Relaxed point defects in ZnTiN2 (Pna21)

Each is one defect in a periodic cell, named by the atoms that it adds and removes. Nearby atoms may have rearranged, and its site needn't be the most stable one. Unless it was free, the lattice is the bulk crystal's, which may come from another functional.

One interstitial N atom (N33Ti16Zn16, charge -2, atomic moments summing to 0.8 μB), loosely relaxed in r2SCAN+rVV10:
65
Lattice="-5.6413 -6.5113 5.1726 5.6413 -6.5113 5.1726 -5.6413 6.5113 5.1726" pbc="T T T"
N 0.443 -2.419 2.005
Ti -0.442 -0.838 2.583
N -0.476 -4.1 4.518
N -3.176 -2.614 4.503
N -0.389 -0.757 4.508
N -3.356 -5.67 4.578
N 2.314 -5.645 4.659
N -3.253 0.836 4.666
Ti -5.171 -5.694 5.147
Zn -5.118 -2.447 5.087
Ti -5.145 0.819 5.1
Ti 0.348 -5.719 5.201
Ti 3.301 -4.12 5.199
Zn 0.472 -2.465 5.179
Zn -2.335 -0.903 5.172
Ti -2.323 2.423 5.163
Zn -5.141 4.079 5.163
Ti -2.229 -4.264 5.333
N -1.275 -5.838 6.32
N -5.234 0.758 7.015
N -5.218 -5.773 7.072
N 3.301 -3.996 7.121
N -5.156 -2.379 7.119
N -2.413 2.437 7.069
N 0.473 -8.831 7.205
N 3.367 -7.428 7.233
N 0.692 -5.71 7.212
N 0.488 -2.383 7.201
N -2.312 -0.834 7.205
N -2.481 -7.603 7.305
N -2.471 -3.852 7.25
Ti -6.133 -0.824 7.642
Ti -0.539 -7.21 7.653
Zn -3.269 -5.738 7.726
Zn -6.054 -4.052 7.749
Ti -0.478 -0.811 7.744
Zn -6.184 2.421 7.693
Ti -3.376 -9.101 7.818
Ti 2.337 -8.975 7.781
Zn 2.529 -5.707 7.831
Zn -0.452 -4.084 7.77
Ti -3.35 -2.336 7.804
Zn -3.341 0.798 7.803
N -6.014 -0.825 9.513
N -0.423 -7.234 9.626
N -8.865 -2.527 9.648
N -3.241 -9.077 9.749
N -3.245 -2.463 9.727
N -0.413 -0.751 9.661
N -0.499 -10.644 9.764
N -3.32 -5.654 9.765
N -6.112 -4.132 9.783
N -0.49 -4.111 9.797
Zn -2.339 -7.35 10.3
Ti -5.156 -5.701 10.333
Ti -2.361 -4.06 10.275
Zn -5.167 -2.429 10.365
Zn -7.969 -0.848 10.354
Zn -2.343 -0.783 10.381
N -5.247 -5.751 12.25
N -2.46 -4.022 12.196
N -2.371 -7.387 12.341
Ti -3.291 -8.963 12.899
Zn -3.316 -5.702 12.914
Zn -6.137 -4.025 12.913

One interstitial Zn atom (N32Ti16Zn17, charge +2), loosely relaxed in r2SCAN+rVV10:
65
Lattice="-5.6413 -6.5113 5.1726 5.6413 -6.5113 5.1726 -5.6413 6.5113 5.1726" pbc="T T T"
N 0.519 -2.368 2.049
Ti -0.486 -0.818 2.579
N -3.25 -2.377 4.431
N -0.395 -0.733 4.501
N 2.394 -5.672 4.591
N -0.462 -4.129 4.605
N -3.325 0.876 4.591
N -3.182 -5.631 4.668
Ti -2.324 -3.905 4.985
Ti 0.561 -5.703 5.064
Ti 3.35 -4.107 5.148
Ti -5.108 -5.707 5.16
Zn -5.12 -2.483 5.203
Zn 0.498 -2.429 5.16
Zn -2.317 -0.757 5.184
Ti -5.141 0.835 5.205
Ti -2.343 2.425 5.166
Zn -5.146 4.056 5.202
Zn -1.804 -5.903 6.329
N 0.265 -5.819 7.012
N -2.378 -4.063 6.98
N -5.248 -5.763 7.071
N 3.227 -4.069 7.056
N -5.183 0.763 7.116
N -2.408 2.515 7.089
N 0.486 -8.918 7.192
N 3.322 -7.354 7.162
N -5.084 -2.447 7.215
N 0.482 -2.397 7.177
N -2.312 -0.912 7.206
N -7.949 -0.896 7.304
N -2.303 -7.378 7.418
Ti 2.341 -8.9 7.694
Zn 2.316 -5.724 7.74
Ti -3.248 -2.498 7.745
Ti -6.034 -0.846 7.669
Zn -3.247 0.792 7.737
Zn -6.08 2.456 7.743
Ti -3.293 -8.967 7.796
Zn -6.151 -4.079 7.768
Zn -0.441 -4.026 7.82
Ti -0.468 -0.838 7.772
Ti -0.428 -7.418 7.904
Zn -3.546 -5.676 8.013
N -8.926 -2.599 9.597
N -5.979 -0.769 9.601
N -3.203 -9.05 9.724
N -3.197 -2.554 9.673
Zn -7.966 -0.939 9.662
N -0.351 -0.756 9.686
N -0.433 -10.664 9.793
N -0.377 -7.277 9.811
N -6.139 -4.137 9.797
N -0.498 -4.134 9.811
N -3.316 -5.654 9.933
Zn -5.142 -2.466 10.336
Zn -2.289 -0.844 10.312
Zn -2.327 -7.354 10.389
Ti -5.19 -5.693 10.405
Ti -2.32 -4.076 10.41
N -5.23 -5.775 12.319
N -2.382 -3.978 12.336
Ti -3.319 -9.025 12.839
Zn -3.302 -5.671 12.885
Zn -6.132 -4.076 12.938

One interstitial Ti atom (N32Ti17Zn16, charge +4), loosely relaxed in r2SCAN+rVV10:
65
Lattice="-5.6413 -6.5113 5.1726 5.6413 -6.5113 5.1726 -5.6413 6.5113 5.1726" pbc="T T T"
N -2.379 -0.882 2.19
N 0.528 -2.442 2.307
Ti -0.523 -0.864 2.631
N -3.432 -5.722 4.631
N 2.329 -5.64 4.593
N -3.324 -2.557 4.588
N -0.448 -0.782 4.644
N -3.361 0.933 4.647
N -0.536 -4.187 4.683
Zn 0.579 -2.591 4.715
Zn -2.594 -0.81 5.045
Ti 0.493 -5.755 5.113
Ti -2.425 -4.15 5.099
Zn -5.294 -2.473 5.097
Ti -5.206 0.91 5.132
Ti 3.307 -4.098 5.185
Ti -2.291 2.454 5.19
Ti -5.193 -5.743 5.344
Zn -4.891 4.02 5.539
Ti -0.433 -0.775 6.599
N 0.461 -5.836 7.043
N -2.441 -4.007 7.019
N -5.215 0.759 7.038
N 3.141 -3.97 7.098
N -5.241 -2.373 7.121
N -2.367 2.48 7.102
N 0.5 -8.933 7.197
N -2.274 -7.395 7.177
Zn -0.462 -4.171 7.238
N -2.222 -0.953 7.269
N -5.24 -5.771 7.357
N 0.346 -2.334 7.418
Ti -3.421 -2.466 7.565
Zn -3.196 -5.726 7.721
Zn -6.232 -4.003 7.703
Ti -6.161 -0.794 7.688
Zn -3.258 0.778 7.749
Ti -3.18 -8.964 7.787
Ti 2.289 -8.985 7.837
Ti -0.451 -7.351 7.756
Zn 2.313 -5.651 7.803
Zn -6.178 2.345 7.778
Ti -1.031 -2.168 8.9
N -2.995 -2.465 9.533
N -6.028 -0.773 9.603
N -3.12 -8.995 9.701
N -0.393 -7.194 9.679
N -3.191 -5.587 9.731
N -6.112 -3.973 9.708
N -8.841 -2.511 9.724
N -0.491 -10.76 9.797
N -0.548 -3.876 9.808
Ti -5.083 -5.525 9.923
N -0.444 -0.876 10.073
Zn -7.93 -0.806 10.32
Zn -2.313 -7.285 10.382
Zn -5.136 -2.383 10.358
Ti -2.377 -4.076 10.465
Zn -2.487 -0.71 10.572
N -5.202 -5.667 11.898
N -2.391 -7.383 12.397
N -2.465 -4.041 12.375
Zn -3.453 -5.751 12.928
Zn -6.082 -4.159 12.914
Ti -3.351 -8.921 12.984

One interstitial Ti atom (N32Ti17Zn16, charge +3, atomic moments summing to 0.9 μB), loosely relaxed in r2SCAN+rVV10:
65
Lattice="-5.6413 -6.5113 5.1726 5.6413 -6.5113 5.1726 -5.6413 6.5113 5.1726" pbc="T T T"
N 0.511 -2.415 2.198
N -2.341 -0.891 2.182
Ti -0.499 -0.876 2.694
N -3.412 -5.7 4.643
N 2.316 -5.64 4.595
N -0.532 -4.182 4.638
N -3.301 -2.565 4.583
N -3.349 0.916 4.643
N -0.421 -0.762 4.706
Ti 0.477 -5.741 5.121
Ti -2.389 -4.139 5.147
Zn 0.578 -2.623 5.062
Zn -5.273 -2.472 5.098
Zn -2.564 -0.821 5.075
Ti -5.203 0.896 5.12
Ti 3.301 -4.097 5.17
Ti -2.305 2.457 5.185
Ti -5.197 -5.746 5.32
Zn -4.939 4.045 5.425
Ti -0.433 -0.731 6.684
N 0.467 -5.875 7.043
N -5.235 0.766 7.029
N -2.41 -3.984 7.067
N 3.149 -3.992 7.083
N -5.279 -2.374 7.117
N -2.386 2.487 7.102
N 0.519 -8.941 7.19
N -2.297 -7.408 7.182
N -5.248 -5.789 7.323
N 0.389 -2.392 7.266
N -2.266 -0.947 7.255
Zn -0.449 -4.285 7.568
Ti -3.457 -2.459 7.584
Ti -0.46 -7.384 7.746
Zn -3.219 -5.723 7.715
Zn -6.229 -4.023 7.709
Ti -6.174 -0.787 7.693
Zn -3.296 0.79 7.748
Ti -3.237 -8.966 7.786
Ti 2.316 -8.993 7.826
Zn 2.328 -5.674 7.799
Zn -6.146 2.388 7.783
Ti -1.119 -2.115 8.778
N -3.081 -2.463 9.547
N -6.039 -0.764 9.61
N -3.166 -9.005 9.703
N -0.396 -7.214 9.661
N -3.182 -5.579 9.727
N -6.126 -3.978 9.714
N -0.496 -3.933 9.687
N -8.839 -2.511 9.691
N -0.491 -10.747 9.794
N -0.459 -0.834 9.943
Ti -5.065 -5.504 9.997
Zn -5.105 -2.382 10.337
Zn -7.941 -0.815 10.323
Zn -2.318 -7.289 10.36
Ti -2.333 -4.051 10.416
Zn -2.463 -0.709 10.562
N -5.163 -5.623 11.941
N -2.428 -4.023 12.33
N -2.393 -7.376 12.378
Ti -3.347 -8.934 12.949
Zn -3.399 -5.72 12.935
Zn -6.097 -4.135 12.917

N in place of one Zn atom (N33Ti16Zn15, charge +3), loosely relaxed in r2SCAN+rVV10:
64
Lattice="-5.6413 -6.5113 5.1726 5.6413 -6.5113 5.1726 -5.6413 6.5113 5.1726" pbc="T T T"
N 0.509 -2.41 2.035
Ti -0.475 -0.877 2.577
N -0.384 -0.777 4.502
N 2.266 -5.672 4.65
N -3.292 -5.625 4.644
N -3.675 -2.39 4.64
N -3.297 0.915 4.638
N -0.581 -4.119 4.656
Ti -5.185 -5.72 5.176
Ti 0.432 -5.706 5.163
Ti -2.422 -4.052 5.163
Ti 3.3 -4.108 5.163
Zn 0.496 -2.482 5.201
Zn -2.2 -0.62 5.241
Ti -5.107 0.857 5.206
Ti -2.306 2.481 5.178
Zn -5.136 4.047 5.179
N -4.755 -1.899 5.282
N -4.926 -2.1 6.585
N 0.463 -8.917 7.108
N -5.209 -5.823 7.115
N 0.371 -5.821 7.113
N -2.405 -4.014 7.062
N 3.199 -4.004 7.108
N -5.251 0.806 7.103
N -2.408 2.493 7.087
N -2.267 -7.388 7.242
N 3.28 -7.399 7.229
N 0.521 -2.407 7.228
N -2.308 -0.894 7.208
Ti -3.279 -8.962 7.75
Ti 2.253 -8.901 7.723
Ti -3.225 -2.455 7.719
Ti -6.116 -0.769 7.675
Ti -0.439 -7.398 7.765
Zn -3.283 -5.72 7.773
Zn 2.293 -5.711 7.755
Zn -6.304 -4.365 7.796
Zn -0.466 -4.082 7.755
Ti -0.44 -0.834 7.777
Zn -3.289 0.822 7.805
Zn -6.153 2.483 7.801
N -3.212 -2.547 9.628
N -6.03 -0.775 9.578
N -3.224 -9.04 9.663
N -6.097 -4.14 9.744
N -8.846 -2.485 9.696
N -0.405 -0.803 9.685
N -0.575 -10.806 9.755
N 0.015 -7.568 9.804
N -3.246 -5.663 9.813
N -0.49 -4.184 9.795
Ti -5.122 -5.71 10.329
Zn -5.143 -2.458 10.253
Zn -2.337 -0.82 10.331
Zn -2.465 -7.393 10.405
Ti -2.33 -4.081 10.388
Zn -7.938 -0.8 10.357
N -5.218 -5.785 12.237
N -2.46 -3.941 12.338
N -2.295 -7.347 12.379
Ti -3.282 -8.94 12.953
Zn -3.321 -5.678 12.956
Zn -6.128 -4.099 12.954

N in place of one Zn atom (N33Ti16Zn15, charge -3), loosely relaxed in r2SCAN+rVV10:
64
Lattice="-5.6413 -6.5113 5.1726 5.6413 -6.5113 5.1726 -5.6413 6.5113 5.1726" pbc="T T T"
N 0.466 -2.384 2.053
Ti -0.528 -0.817 2.617
N -3.874 -3.052 4.44
N -2.644 -2.264 4.47
N -0.346 -0.698 4.539
N -3.337 -5.756 4.625
N 2.265 -5.673 4.638
N -0.476 -4.18 4.615
N -3.323 0.934 4.61
Ti -5.181 -5.673 5.174
Ti 0.436 -5.725 5.19
Ti -2.407 -4.085 5.153
Ti 3.242 -4.095 5.174
Zn 0.428 -2.468 5.167
Ti -5.184 0.817 5.158
Ti -2.345 2.467 5.172
Zn -5.167 4.067 5.199
Zn -2.254 -0.587 5.301
N -5.274 -5.769 7.11
N 0.378 -5.748 7.116
N -2.455 -3.999 7.101
N 3.191 -4.009 7.113
N -5.237 0.747 7.081
N -2.437 2.527 7.088
N 0.442 -8.855 7.167
N -2.361 -7.379 7.226
N 3.312 -7.375 7.2
N 0.462 -2.375 7.207
N -5.136 -2.373 7.349
N -2.324 -0.819 7.285
Zn -6.14 -4.04 7.703
Ti -6.122 -0.838 7.721
Ti 2.299 -9.026 7.814
Ti -3.327 -8.939 7.765
Ti -0.502 -7.323 7.799
Zn -3.348 -5.695 7.762
Zn 2.318 -5.734 7.757
Zn -0.533 -4.061 7.761
Ti -3.318 -2.418 7.766
Ti -0.473 -0.787 7.786
Zn -3.334 0.85 7.798
Zn -6.145 2.429 7.78
N -0.691 -10.846 9.738
N -3.27 -9.014 9.671
N -0.469 -7.149 9.662
N -8.891 -2.507 9.674
N -3.219 -2.506 9.701
N -6.086 -0.756 9.656
N -0.396 -0.773 9.692
N -3.313 -5.638 9.796
N -6.149 -4.114 9.781
N -0.504 -4.098 9.799
Zn -2.327 -7.35 10.342
Ti -2.345 -4.072 10.343
Zn -5.162 -2.426 10.328
Ti -5.148 -5.648 10.36
Zn -7.979 -0.835 10.373
Zn -2.328 -0.8 10.367
N -5.243 -5.729 12.278
N -2.422 -4.05 12.253
N -2.354 -7.415 12.367
Ti -3.328 -8.958 12.926
Zn -3.316 -5.728 12.968
Zn -6.111 -3.987 12.99

N in place of one Zn atom (N33Ti16Zn15, charge -2, atomic moments summing to 0.8 μB), loosely relaxed in r2SCAN+rVV10:
64
Lattice="-5.6413 -6.5113 5.1726 5.6413 -6.5113 5.1726 -5.6413 6.5113 5.1726" pbc="T T T"
N 0.462 -2.381 2.057
Ti -0.521 -0.809 2.605
N -3.856 -3.083 4.389
N -2.737 -2.31 4.456
N -0.367 -0.712 4.53
N -3.311 -5.733 4.643
N 2.266 -5.66 4.633
N -0.522 -4.155 4.632
N -3.322 0.904 4.61
Ti -5.181 -5.674 5.174
Ti 0.436 -5.712 5.181
Ti -2.387 -4.128 5.246
Ti 3.251 -4.088 5.176
Zn 0.446 -2.458 5.174
Ti -5.183 0.814 5.169
Ti -2.349 2.457 5.163
Zn -5.163 4.068 5.203
Zn -2.239 -0.602 5.292
N -5.271 -5.765 7.107
N 0.375 -5.747 7.103
N -2.449 -4.005 7.149
N 3.197 -4.002 7.114
N -5.248 0.757 7.095
N -2.441 2.522 7.079
N 0.437 -8.861 7.16
N -2.361 -7.38 7.226
N 3.306 -7.359 7.188
N 0.468 -2.373 7.21
N -5.122 -2.373 7.335
N -2.327 -0.831 7.266
Ti 2.291 -8.979 7.717
Zn -6.137 -4.035 7.707
Ti -6.117 -0.837 7.723
Ti -3.326 -8.944 7.763
Ti -0.507 -7.318 7.795
Zn -3.356 -5.714 7.782
Zn 2.311 -5.714 7.756
Zn -0.502 -4.057 7.78
Ti -3.321 -2.411 7.798
Ti -0.472 -0.791 7.786
Zn -3.336 0.846 7.79
Zn -6.159 2.439 7.781
N -0.669 -10.83 9.741
N -3.265 -9.014 9.67
N -0.457 -7.156 9.659
N -8.887 -2.508 9.676
N -3.222 -2.5 9.728
N -0.39 -0.771 9.691
N -6.077 -0.747 9.659
N -3.319 -5.647 9.806
N -6.151 -4.125 9.782
N -0.498 -4.1 9.807
Zn -2.317 -7.354 10.348
Ti -2.344 -4.078 10.333
Zn -5.179 -2.43 10.317
Ti -5.153 -5.66 10.361
Zn -7.97 -0.845 10.372
Zn -2.321 -0.782 10.351
N -2.437 -4.027 12.248
N -5.238 -5.737 12.28
N -2.348 -7.402 12.374
Ti -3.321 -8.95 12.928
Zn -3.31 -5.719 12.97
Zn -6.129 -4.005 12.976

N in place of one Ti atom (N33Ti15Zn16, charge -1), loosely relaxed in r2SCAN+rVV10:
64
Lattice="-5.6413 -6.5113 5.1726 5.6413 -6.5113 5.1726 -5.6413 6.5113 5.1726" pbc="T T T"
N 0.492 -2.359 2.023
Ti -0.512 -0.784 2.509
N -0.395 -0.712 4.433
N -3.239 -2.5 4.461
N 2.271 -5.655 4.641
N -2.918 -5.617 4.57
N -0.383 -4.054 4.629
N -3.319 0.869 4.65
Ti 0.428 -5.698 5.166
Ti -2.282 -4.071 5.16
Ti 3.244 -4.122 5.212
Zn -5.131 -2.602 5.17
Zn 0.515 -2.379 5.21
Zn -2.323 -0.835 5.182
Ti -5.174 0.821 5.16
Ti -2.33 2.428 5.187
Zn -5.136 4.208 5.188
N -5.518 -5.677 5.277
N -5.426 -5.74 6.727
N 0.366 -5.785 7.111
N -2.422 -3.992 7.135
N 3.156 -4.014 7.125
N -5.241 0.752 7.076
N -2.381 2.495 7.118
N 0.459 -8.954 7.235
N -2.335 -7.393 7.222
N 3.279 -7.398 7.204
N -5.137 -2.411 7.189
N -2.28 -0.849 7.226
N 0.477 -2.305 7.282
Zn -3.426 -5.693 7.55
Ti 2.332 -8.99 7.737
Zn -6.151 -4.091 7.704
Ti -3.28 -2.422 7.746
Ti -6.11 -0.838 7.731
Ti -3.299 -8.957 7.759
Ti -0.49 -7.36 7.781
Zn 2.294 -5.723 7.787
Zn -0.49 -4.044 7.761
Zn -3.319 0.803 7.768
Zn -6.134 2.461 7.769
Ti -0.445 -0.709 7.89
N -5.983 -0.807 9.641
N -3.189 -9.026 9.674
N -0.382 -7.309 9.703
N -3.352 -5.645 9.678
N -6.133 -4.153 9.747
N -8.852 -2.511 9.712
N -3.207 -2.493 9.675
N -0.458 -4.067 9.805
N -0.392 -0.38 9.833
N -0.508 -10.957 9.952
Zn -2.342 -7.3 10.324
Ti -5.15 -5.695 10.333
Ti -2.337 -4.084 10.274
Zn -5.143 -2.483 10.359
Zn -7.934 -0.818 10.357
Zn -2.358 -0.795 10.351
N -2.404 -4.014 12.186
N -5.194 -5.762 12.264
N -2.319 -7.403 12.353
Ti -3.308 -8.928 12.959
Zn -3.28 -5.697 13.012
Zn -6.1 -4.146 13.051

N in place of one Ti atom (N33Ti15Zn16, charge -3), loosely relaxed in r2SCAN+rVV10:
64
Lattice="-5.6413 -6.5113 5.1726 5.6413 -6.5113 5.1726 -5.6413 6.5113 5.1726" pbc="T T T"
N 0.503 -2.372 2.02
Ti -0.326 -0.681 2.348
N -0.391 -0.696 4.348
N -3.25 -2.49 4.45
N 2.22 -5.658 4.595
N -3.325 0.838 4.596
N -3.383 -5.795 4.746
N -0.622 -4.156 4.669
Zn 0.348 -2.43 5.147
Zn -2.29 -0.831 5.123
Ti -2.334 2.397 5.105
Zn -5.172 4.104 5.149
Ti 0.39 -5.698 5.166
Ti 3.212 -4.048 5.171
Zn -5.168 -2.553 5.168
Ti -5.159 0.813 5.207
Ti -2.555 -4.105 5.287
N -4.384 -5.111 5.531
N -4.923 -5.713 6.707
N -2.458 2.469 7.005
N 0.388 -5.783 7.108
N 3.26 -3.997 7.148
N -5.272 0.753 7.13
N 0.53 -8.889 7.184
N 3.395 -7.35 7.179
N -2.398 -3.996 7.226
N -5.126 -2.384 7.202
N 0.509 -2.414 7.175
N -2.361 -0.892 7.156
N -2.28 -7.431 7.271
Zn -6.033 -4.139 7.627
Ti 2.388 -8.92 7.718
Zn 2.346 -5.712 7.733
Ti -3.288 -8.989 7.778
Ti -0.442 -7.36 7.815
Zn -0.458 -4.06 7.792
Ti -3.292 -2.423 7.821
Ti -6.139 -0.837 7.754
Ti -0.495 -0.845 7.803
Zn -3.308 0.788 7.756
Zn -6.159 2.469 7.821
Zn -3.235 -5.743 7.87
N -0.835 -10.306 9.633
N -0.514 -0.91 9.585
N -3.392 -8.987 9.672
N -0.41 -7.236 9.728
N -6.108 -4.154 9.708
N -8.875 -2.548 9.68
N -3.249 -2.517 9.741
N -6.098 -0.787 9.666
N -0.485 -4.154 9.833
N -3.282 -5.663 9.861
Ti -5.158 -5.708 10.32
Zn -5.181 -2.467 10.339
Zn -2.309 -0.745 10.314
Zn -2.352 -7.392 10.375
Ti -2.337 -4.079 10.372
Zn -8.001 -0.887 10.422
N -5.263 -5.751 12.228
N -2.435 -4.041 12.291
N -2.354 -7.373 12.413
Ti -3.308 -8.965 12.937
Zn -6.134 -4.108 12.94
Zn -3.422 -5.719 13.043

N in place of one Ti atom (N33Ti15Zn16, charge -5), loosely relaxed in r2SCAN+rVV10:
64
Lattice="-5.6413 -6.5113 5.1726 5.6413 -6.5113 5.1726 -5.6413 6.5113 5.1726" pbc="T T T"
N 0.527 -2.292 1.955
Ti -0.474 -0.67 2.357
N -0.473 -0.826 4.446
N 2.169 -5.691 4.544
N -3.26 -2.501 4.548
N -3.092 -5.608 4.559
N -0.482 -4.078 4.582
N -3.338 0.88 4.665
Ti 0.409 -5.667 5.128
Zn 0.541 -2.437 5.122
Zn -5.129 4.191 5.084
Ti -2.355 -4.096 5.164
Zn -5.16 -2.482 5.185
Zn -2.319 -0.833 5.161
Ti -5.175 0.861 5.186
Ti -2.364 2.466 5.158
Ti 3.721 -4.628 5.276
N 4.711 -6.535 5.48
N 0.38 -5.741 7.086
N 3.341 -4.075 7.137
N -2.358 -3.982 7.133
N -5.261 0.806 7.092
N -2.439 2.503 7.054
N 0.48 -8.875 7.183
N -2.263 -7.404 7.204
N 0.59 -2.403 7.173
N -5.09 -2.326 7.204
N -2.287 -0.847 7.198
N 3.128 -7.375 7.412
Ti -3.228 -2.401 7.745
Ti -6.107 -0.791 7.739
Ti -0.364 -0.747 7.704
Zn -3.291 0.81 7.739
Zn -6.117 2.56 7.746
Ti -3.281 -8.958 7.822
Ti 2.295 -8.977 7.823
Ti -0.452 -7.324 7.783
N -5.09 -5.677 7.804
Zn -3.154 -5.696 7.775
Zn 2.271 -5.646 7.827
Zn -6.042 -3.982 7.806
Zn -0.441 -4.01 7.757
N -0.342 -0.618 9.538
N -0.538 -10.426 9.618
N -8.852 -2.481 9.618
N -6.061 -0.777 9.639
N -3.213 -9.125 9.661
N -0.37 -7.219 9.698
N -3.253 -2.529 9.666
N -0.456 -4.068 9.793
N -3.16 -5.682 9.865
N -6.183 -4.073 9.854
Ti -5.148 -5.739 9.99
Zn -2.326 -7.462 10.318
Zn -8.025 -0.781 10.344
Ti -2.317 -4.078 10.351
Zn -5.186 -2.441 10.357
Zn -2.729 -0.86 10.562
N -5.178 -5.726 12.042
N -2.389 -3.976 12.246
N -2.29 -7.408 12.351
Ti -3.22 -8.996 12.86
Zn -6.083 -4.147 12.873
Zn -3.381 -5.695 12.965

N in place of one Ti atom (N33Ti15Zn16, charge -2, atomic moments summing to 0.8 μB), loosely relaxed in r2SCAN+rVV10:
64
Lattice="-5.6413 -6.5113 5.1726 5.6413 -6.5113 5.1726 -5.6413 6.5113 5.1726" pbc="T T T"
N 0.482 -2.387 2.021
Ti -0.362 -0.719 2.352
N -0.377 -0.7 4.322
N -3.245 -2.483 4.465
N 2.229 -5.66 4.591
N -3.328 0.839 4.597
N -0.628 -4.151 4.657
N -3.435 -5.804 4.792
Zn 0.386 -2.432 5.135
Zn -2.281 -0.815 5.124
Ti -2.339 2.395 5.118
Zn -5.185 4.092 5.142
Ti 0.408 -5.694 5.166
Ti -2.511 -4.07 5.244
Ti 3.253 -4.065 5.16
Zn -5.179 -2.509 5.174
Ti -5.168 0.81 5.2
N -4.348 -5.147 5.612
N -4.932 -5.718 6.744
N -2.452 2.479 7.024
N 0.395 -5.779 7.1
N 3.26 -4.001 7.131
N -5.28 0.751 7.124
N 0.518 -8.891 7.191
N 3.384 -7.358 7.168
N -2.381 -3.978 7.173
N -5.132 -2.372 7.21
N 0.513 -2.41 7.159
N -2.358 -0.885 7.152
N -2.298 -7.418 7.26
Zn -6.053 -4.115 7.644
Ti 2.371 -8.92 7.723
Zn 2.347 -5.706 7.734
Ti -3.298 -8.985 7.768
Ti -0.451 -7.352 7.795
Zn -0.451 -4.053 7.784
Ti -3.292 -2.417 7.804
Ti -6.145 -0.83 7.767
Ti -0.495 -0.847 7.804
Zn -3.315 0.788 7.75
Zn -6.169 2.456 7.803
Zn -3.176 -5.712 7.873
N -0.506 -0.905 9.588
N -0.743 -10.394 9.691
N -3.344 -8.997 9.664
N -0.416 -7.24 9.71
N -6.114 -4.153 9.715
N -8.888 -2.562 9.675
N -3.252 -2.522 9.726
N -6.11 -0.77 9.687
N -3.297 -5.657 9.847
N -0.506 -4.161 9.822
Ti -5.169 -5.704 10.328
Zn -5.182 -2.464 10.34
Zn -2.309 -0.751 10.298
Zn -2.351 -7.379 10.381
Ti -2.35 -4.076 10.379
Zn -8.015 -0.916 10.416
N -5.266 -5.75 12.23
N -2.458 -4.041 12.306
N -2.362 -7.362 12.427
Ti -3.311 -8.971 12.93
Zn -3.431 -5.716 13.022
Zn -6.138 -4.107 12.965

N in place of one Ti atom (N33Ti15Zn16, charge -4, atomic moments summing to 0.7 μB), loosely relaxed in r2SCAN+rVV10:
64
Lattice="-5.6413 -6.5113 5.1726 5.6413 -6.5113 5.1726 -5.6413 6.5113 5.1726" pbc="T T T"
N 0.573 -2.383 2.03
Ti -0.466 -0.715 2.325
N -3.276 -2.509 4.525
N -0.458 -0.843 4.477
N -3.117 -5.606 4.57
N 2.243 -5.626 4.583
N -0.481 -4.112 4.598
N -3.333 0.887 4.659
Ti 0.433 -5.674 5.149
Zn 0.496 -2.454 5.132
Zn -2.338 -0.834 5.127
Ti -2.368 -4.099 5.165
Ti 3.341 -4.078 5.153
Zn -5.174 -2.525 5.182
Ti -5.167 0.833 5.187
Ti -2.329 2.446 5.196
Zn -5.036 4.005 5.187
N 0.389 -5.745 7.09
N -2.383 -3.974 7.137
N 3.258 -3.993 7.12
N -5.241 0.782 7.099
N -2.414 2.505 7.101
N 0.477 -8.901 7.209
N -2.266 -7.374 7.199
N 0.583 -2.445 7.152
N -5.11 -2.337 7.208
N -2.312 -0.854 7.184
N 3.157 -7.344 7.383
Ti -0.381 -0.776 7.561
Zn -3.22 -5.685 7.731
Zn -6.117 -3.99 7.744
Ti 2.309 -8.961 7.801
Ti -3.256 -8.933 7.775
Ti -0.447 -7.328 7.773
N -5.163 -5.68 7.75
Zn 2.29 -5.617 7.812
Zn -0.466 -4.029 7.761
Ti -3.254 -2.401 7.759
Ti -6.107 -0.797 7.754
Zn -3.283 0.804 7.754
Zn -6.126 2.506 7.768
N -0.202 -0.788 9.429
N -0.633 -10.482 9.722
N -3.234 -8.988 9.673
N -0.37 -7.238 9.688
N -8.806 -2.492 9.677
N -3.224 -2.466 9.688
N -6.023 -0.77 9.661
N -3.198 -5.639 9.83
N -6.174 -4.07 9.834
N -0.461 -4.097 9.795
Ti -5.162 -5.739 9.977
Ti -2.324 -4.048 10.341
Zn -7.997 -0.761 10.339
Zn -2.305 -7.337 10.352
Zn -5.163 -2.456 10.371
Zn -2.626 -0.749 10.54
N -0.643 -0.47 10.62
N -5.181 -5.718 12.052
N -2.389 -3.973 12.24
N -2.296 -7.373 12.37
Ti -3.257 -8.94 12.922
Zn -3.384 -5.677 12.974
Zn -6.069 -4.176 12.968
